Relaxed surfaces of Ag3In8Ga (Pm-3m)

Miller indices refer to the conventional cell with roughly a = 6.6 Å. A slab's termination, or an adsorbate's site, needn't be the most stable one. Unless it was free, the lattice is the bulk crystal's, which may come from another functional.

A (111) slab (9 Ag, 3 Ga and 24 In atoms), relaxed in r2SCAN:
36
Lattice="9.378 0 0 4.689 8.1216 0 0 0 23.9807" pbc="T T F"
In 2.312 1.335 7.21
In 7.066 1.335 7.21
In 4.689 5.452 7.21
In 9.378 5.414 7.34
Ga 4.689 2.707 7.995
Ag 9.378 2.695 8.128
Ag 7.023 6.774 8.128
Ag 11.733 6.774 8.128
In 4.689 0.032 9.097
In 2.372 4.045 9.097
In 7.006 4.045 9.097
In 0 0 9.155
In 4.689 2.707 10.925
In 9.378 2.733 10.969
In 7.056 6.755 10.969
In 11.7 6.755 10.969
Ga 0 0 11.99
Ag 4.689 0 11.99
Ag 2.345 4.061 11.99
Ag 7.034 4.061 11.99
In 2.367 1.366 13.012
In 7.011 1.366 13.012
In 4.689 5.389 13.012
In 9.378 5.414 13.055
In 0 0 14.826
In 7.061 4.077 14.884
In 11.695 4.077 14.884
In 9.378 8.09 14.884
Ag 2.334 1.347 15.853
Ag 7.044 1.347 15.853
Ag 4.689 5.427 15.853
Ga 9.378 5.414 15.985
In 4.689 2.707 16.64
In 9.378 2.67 16.77
In 7.001 6.787 16.77
In 11.755 6.787 16.77

A (110) slab (9 Ag, 3 Ga and 24 In atoms), relaxed in r2SCAN with the first 12 atoms held:
36
Lattice="6.6313 0 0 0 9.378 0 0 0 26.1339" pbc="T T F"
Ag 0 0 11.889
In 1.666 2.333 11.889
In 4.965 2.333 11.889
Ga 0 4.689 11.889
In 1.666 7.045 11.889
In 4.965 7.045 11.889
In 1.666 0 14.222
In 4.965 0 14.222
Ag 3.316 2.345 14.234
In 1.666 4.689 14.245
In 4.965 4.689 14.245
Ag 3.316 7.034 14.234
Ga 0 0 7.128
In 1.723 2.351 7.089
In 4.908 2.351 7.089
In 1.723 7.027 7.089
In 4.908 7.027 7.089
Ag 0 4.689 7.225
In 1.642 0 9.471
In 4.989 0 9.471
In 1.684 4.689 9.51
In 4.948 4.689 9.51
Ag 3.316 2.327 9.585
Ag 3.316 7.051 9.585
Ga 0 0 16.522
Ag 0 4.689 16.532
In 1.655 2.349 16.626
In 4.976 2.349 16.626
In 1.655 7.029 16.626
In 4.976 7.029 16.626
Ag 3.316 2.319 18.91
Ag 3.316 7.059 18.91
In 1.596 4.689 19.014
In 5.035 4.689 19.014
In 1.561 0 19.051
In 5.071 0 19.051

A (221) slab (15 Ag, 5 Ga and 40 In atoms), relaxed in r2SCAN with the first 20 atoms held:
60
Lattice="9.378 0 0 4.689 14.0671 0 0 0 25.4629" pbc="T T F"
Ag 4.689 3.126 11.076
Ga 9.378 3.126 11.076
In 2.356 4.697 11.632
In 7.022 4.697 11.632
In 4.689 11.726 11.642
In 9.378 11.734 11.621
Ag 7.034 13.286 12.182
Ag 11.723 13.286 12.182
In 4.689 0.778 12.721
In 9.378 0.77 12.742
In 7.022 7.807 12.731
In 11.734 7.807 12.731
Ag 4.689 9.378 13.287
Ga 9.378 9.378 13.287
In 4.689 3.919 13.831
In 7.022 10.949 13.842
In 11.734 10.949 13.842
In 9.378 3.911 13.853
Ag 2.345 5.471 14.392
Ag 7.034 5.471 14.392
In 4.689 13.418 7.364
In 9.378 13.445 7.46
Ag 2.325 0.91 7.85
Ag 7.053 0.91 7.85
In 4.689 2.563 8.233
In 9.378 2.573 8.239
In 7.063 9.312 8.331
In 11.693 9.312 8.331
Ga 4.689 10.884 8.856
Ag 9.378 10.927 8.874
In 4.689 5.431 9.222
In 9.378 5.452 9.236
In 7.008 12.479 9.393
In 11.748 12.479 9.393
Ag 2.345 6.956 9.939
Ag 7.033 6.956 9.939
In 2.352 1.589 10.53
In 7.026 1.589 10.53
In 4.689 8.519 10.5
In 9.378 8.535 10.521
In 2.364 0.073 14.981
In 7.014 0.073 14.981
In 4.689 7.021 14.99
In 9.378 6.99 14.963
Ag 9.378 1.638 15.543
Ga 4.689 1.686 15.609
In 4.689 10.08 16.1
In 9.378 10.122 16.073
In 2.308 3.203 16.218
In 7.07 3.203 16.218
Ag 7.052 11.684 16.588
Ag 11.704 11.684 16.588
In 4.689 13.218 16.947
In 9.378 13.291 17.07
In 2.332 6.086 17.241
In 7.046 6.086 17.241
Ga 4.689 7.664 17.73
Ag 9.378 7.683 17.669
In 7.034 9.228 18.153
In 11.723 9.228 18.153

A (100) slab (6 Ag, 2 Ga and 16 In atoms), relaxed in r2SCAN with the first 10 atoms held:
24
Lattice="6.6313 0 0 0 6.6313 0 0 0 27.6626" pbc="T T F"
In 1.666 1.666 12.165
In 4.965 1.666 12.165
In 1.666 4.965 12.165
In 4.965 4.965 12.165
Ga 0 0 13.831
Ag 3.316 3.316 13.831
In 1.666 1.666 15.497
In 4.965 1.666 15.497
In 1.666 4.965 15.497
In 4.965 4.965 15.497
Ag 3.316 3.316 7.83
In 1.512 1.512 8.857
In 5.119 1.512 8.857
In 1.512 5.119 8.857
In 5.119 5.119 8.857
Ag 3.316 0 10.573
Ag 0 3.316 10.573
Ag 3.316 0 17.104
Ag 0 3.316 17.104
In 1.828 1.828 18.83
In 4.803 1.828 18.83
In 1.828 4.803 18.83
In 4.803 4.803 18.83
Ga 0 0 19.674
